Relaxed structures: Fm-3m NiSi2(110) on P21/c La2Si2O7(011)

4 cells of NiSi2(110) on 1 of La2Si2O7(011), with [001] along [100]; the film is strained by +3.9% and +0.9% in the plane and −1.2% along its normal. The learned potential PET-MAD placed the film on the substrate, for up to three pairs of terminations. DFT then relaxed up to 6 Å on each side of the interface, with the rest of the substrate held and the rest of the film rigid, and the same atoms of each slab alone.

The interface (24 La, 28 Ni, 84 O and 80 Si atoms), relaxed in r2SCAN+rVV10:
216
Lattice="5.4243 0 0 -0.0936 15.7818 0 0 0 48" pbc="T T F"
La 4.159 8.813 6.591
La 4.361 2.788 6.797
O 2.598 10.458 6.808
O 1.254 2.454 7.024
O 0.51 7.665 7.25
O -0.059 10.707 7.167
O 4.003 0.796 7.41
La 3.93 12.674 7.8
Si 1.398 10.665 7.901
O 2.923 4.249 7.995
O 0.158 4.462 8.067
O 3.037 7.548 8.115
Si 1.486 3.535 8.2
Si 1.482 7.847 8.541
O 5.3 14.545 8.475
O 1.75 12.05 8.633
Si 4.056 15.571 8.657
O 2.789 14.564 8.79
O 1.398 9.43 8.971
La 4.201 5.778 9.442
O 1.453 2.929 9.742
O 0.997 6.945 9.775
O 4.534 12.316 9.887
O 4.272 0.711 10.005
La 1.281 13.653 10.381
O 3.96 10.018 10.961
Si 1.524 3.777 11.129
O 2.748 4.847 11.127
O 3.736 7.356 11.214
Si 4.138 11.605 11.274
O 0.158 4.639 11.408
Si 4.211 0.273 11.556
O 2.79 12.223 11.94
O -0.082 15.005 11.906
Si 3.972 8.756 11.951
O 2.753 15.262 11.982
La 1.401 6.818 12.106
O -0.044 11.924 12.271
O 1.871 2.879 12.42
O 4.497 1.539 12.511
O 5.337 8.669 12.847
O 2.748 8.839 13.054
La 4.075 3.812 13.245
La 1.358 0.878 13.405
La 4.066 13.662 13.678
La 1.349 10.728 13.838
O 2.677 5.701 14.029
O 0.087 5.87 14.236
O 0.927 13.001 14.572
O 3.553 11.661 14.663
O 0.044 2.616 14.812
La 4.023 7.722 14.977
O 2.634 2.317 15.143
Si 1.452 5.784 15.132
O 2.578 15.059 15.101
O -0.011 15.317 15.177
Si 1.214 14.267 15.526
O 5.299 9.881 15.634
Si 1.278 2.92 15.825
O 1.738 7.153 15.932
Si 3.943 10.743 15.928
O 2.71 9.691 16.038
O 1.448 4.509 16.133
La 4.108 0.986 16.617
O 1.217 13.835 17.089
O 0.888 2.108 17.16
O 4.537 7.585 17.203
O 4.113 11.64 17.274
La 1.317 8.707 17.746
O 3.976 5.184 18.23
O 2.715 0.002 18.326
O 3.686 2.54 18.431
Si 1.388 14.732 18.435
Si 4.147 6.773 18.538
O 0.031 15.594 18.729
Si 4.117 11.208 18.837
Si 3.973 3.909 19.231
O 2.79 7.377 19.22
O 5.342 10.158 19.186
O 2.753 10.415 19.262
La 1.401 1.971 19.386
O 5.38 7.077 19.551
O 1.778 13.814 19.7
O 4.404 12.474 19.791
O 5.337 3.823 20.127
O 2.748 3.993 20.334
La 3.982 14.747 20.525
La 1.264 11.813 20.685
La 4.066 8.816 20.959
La 1.349 5.881 21.118
O 2.677 0.854 21.309
O 0.087 1.024 21.517
O 3.553 6.814 21.943
O 0.927 8.154 21.852
O -0.049 13.551 22.092
La 4.023 2.875 22.257
Si 1.448 0.961 22.394
O 2.578 10.213 22.381
O -0.003 10.473 22.47
O 2.506 13.241 22.528
Si 1.218 9.413 22.811
O 5.287 5.038 22.949
O 1.71 2.364 23.121
Si 1.15 13.899 23.142
Si 3.928 5.918 23.224
O 2.73 4.822 23.276
O 1.359 15.494 23.417
La 4.048 11.865 23.963
O 1.184 8.938 24.364
O 4.517 2.318 24.472
O 4.037 6.84 24.553
O 0.694 13.259 24.552
La 1.204 3.901 24.922
O 2.482 10.999 25.456
Si 1.274 9.923 25.664
O -0.011 10.921 25.798
Si 4.055 1.916 25.942
Si 3.918 6.195 26.072
O 3.572 0.308 26.193
O 5.171 5.183 26.22
O 2.449 5.536 26.18
O 3.579 13.42 26.243
O 2.672 2.61 26.414
La 1.285 12.686 26.658
O 5.303 2.152 26.933
Si 4.062 14.761 26.948
O 1.457 9.084 27.007
O 4.136 7.299 27.225
O 0.221 14.88 27.199
La 1.084 6.975 27.375
La 1.601 1.077 27.746
O 3.19 14.838 28.434
Si 3.53 14.727 30.097
Si 3.408 2.92 30.214
Si 3.362 6.848 30.232
Si 0.727 10.785 30.173
Si 3.345 10.789 30.174
Si 0.71 2.983 30.266
Ni 4.741 8.843 30.331
Ni 4.765 12.718 30.336
Si 0.524 14.748 30.288
Ni 4.819 0.981 30.401
Ni 4.746 4.891 30.373
Si 0.642 6.854 30.416
Ni 2.061 14.726 32.028
Si 0.806 0.943 32.119
Si 3.39 0.989 32.095
Si 0.744 4.877 32.125
Si 3.362 4.905 32.118
Si 0.719 8.841 32.095
Si 3.353 8.829 32.084
Si 0.73 12.737 32.086
Si 3.344 12.716 32.051
Ni 2.075 2.936 32.234
Ni 2.035 10.782 32.214
Ni 2.046 6.863 32.258
Si 3.39 14.737 33.949
Ni 4.812 0.917 33.998
Si 0.683 2.914 34.025
Si 3.48 2.906 34.018
Ni 4.777 4.886 34.01
Si 0.655 6.865 34.039
Si 3.455 6.855 34.025
Ni 4.755 8.832 33.996
Si 0.644 10.807 34.01
Si 3.43 10.798 34.009
Ni 4.743 12.786 33.982
Si 0.661 14.742 33.952
Si 0.773 0.93 35.875
Si 3.419 0.939 35.875
Ni 2.085 2.907 35.874
Si 0.75 4.876 35.875
Si 3.396 4.885 35.875
Ni 2.062 6.852 35.874
Si 0.726 8.821 35.875
Si 3.372 8.83 35.875
Ni 2.038 10.797 35.874
Si 0.703 12.767 35.875
Si 3.349 12.775 35.875
Ni 2.015 14.743 35.874
Ni 4.808 0.937 37.739
Si 0.675 2.916 37.724
Si 3.491 2.905 37.725
Ni 4.785 4.882 37.739
Si 0.652 6.861 37.724
Si 3.468 6.851 37.725
Ni 4.761 8.828 37.739
Si 0.629 10.807 37.724
Si 3.444 10.796 37.725
Ni 4.738 12.773 37.739
Si 3.421 14.742 37.725
Si 0.605 14.752 37.724
Ni 2.081 2.912 39.493
Ni 2.058 6.858 39.493
Ni 2.035 10.803 39.493
Ni 2.011 14.749 39.493
Si 0.783 0.937 39.647
Si 3.402 0.945 39.645
Si 0.76 4.883 39.647
Si 3.379 4.891 39.645
Si 0.737 8.828 39.647
Si 3.356 8.836 39.645
Si 0.713 12.773 39.647
Si 3.332 12.782 39.645
Ni 4.803 0.956 41.396
Ni 4.78 4.902 41.396
Ni 4.756 8.847 41.396
Ni 4.733 12.793 41.396
Si 0.771 2.928 41.51
Si 3.386 2.924 41.512
Si 0.748 6.874 41.51
Si 3.362 6.869 41.512
Si 0.724 10.819 41.51
Si 3.339 10.815 41.512
Si 0.701 14.765 41.51
Si 3.315 14.76 41.512

The strained slab of Fm-3m NiSi2(110) alone (28 Ni and 56 Si atoms), relaxed in r2SCAN+rVV10:
84
Lattice="5.4243 0 0 -0.0936 15.7818 0 0 0 25.6" pbc="T T F"
Si 0.794 2.882 7.144
Si 3.42 2.877 7.143
Si 0.771 6.828 7.144
Si 3.396 6.822 7.143
Si 0.747 10.773 7.144
Si 3.373 10.768 7.143
Si 0.724 14.719 7.144
Si 3.35 14.713 7.143
Ni 4.83 0.909 7.253
Ni 4.808 4.854 7.253
Ni 4.783 8.799 7.253
Ni 4.761 12.745 7.253
Si 0.806 0.898 9.001
Si 3.432 0.909 9.002
Si 0.783 4.844 9.001
Si 3.409 4.854 9.002
Si 0.759 8.789 9.001
Si 3.386 8.8 9.002
Si 0.736 12.735 9.001
Si 3.362 12.745 9.002
Ni 2.108 2.876 9.15
Ni 2.061 10.767 9.15
Ni 2.038 14.713 9.15
Ni 2.084 6.822 9.15
Ni 4.832 0.9 10.915
Si 0.714 2.878 10.938
Si 3.502 2.869 10.937
Ni 4.809 4.846 10.915
Si 0.691 6.824 10.938
Si 3.479 6.814 10.937
Ni 4.785 8.791 10.915
Si 0.668 10.769 10.938
Si 3.455 10.759 10.937
Ni 4.762 12.737 10.915
Si 0.644 14.715 10.938
Si 3.432 14.705 10.937
Si 0.797 0.893 12.802
Si 3.443 0.901 12.802
Ni 2.109 2.869 12.802
Si 0.774 4.838 12.802
Si 3.42 4.847 12.802
Ni 2.086 6.814 12.802
Si 0.75 8.784 12.802
Si 3.396 8.792 12.802
Ni 2.062 10.76 12.802
Si 0.727 12.729 12.802
Si 3.373 12.738 12.802
Ni 2.039 14.705 12.802
Ni 4.832 0.899 14.666
Si 0.7 2.878 14.651
Si 3.515 2.868 14.652
Ni 4.809 4.845 14.666
Si 0.676 6.824 14.651
Si 3.492 6.813 14.652
Ni 4.785 8.79 14.666
Si 0.653 10.769 14.651
Si 3.469 10.758 14.652
Ni 4.762 12.736 14.666
Si 0.629 14.715 14.651
Si 3.445 14.704 14.652
Ni 2.106 2.875 16.421
Ni 2.082 6.82 16.421
Ni 2.059 10.766 16.421
Ni 2.035 14.711 16.421
Si 0.808 0.899 16.575
Si 3.427 0.908 16.572
Si 0.784 4.845 16.575
Si 3.403 4.853 16.572
Si 0.761 8.79 16.575
Si 3.38 8.799 16.572
Si 0.737 12.736 16.575
Si 3.356 12.744 16.572
Ni 4.827 0.919 18.324
Ni 4.804 4.864 18.324
Ni 4.781 8.809 18.324
Ni 4.757 12.755 18.324
Si 0.795 2.891 18.437
Si 3.41 2.886 18.44
Si 0.772 6.836 18.437
Si 3.386 6.832 18.44
Si 0.749 10.781 18.437
Si 3.363 10.777 18.44
Si 0.725 14.727 18.437
Si 3.34 14.723 18.44
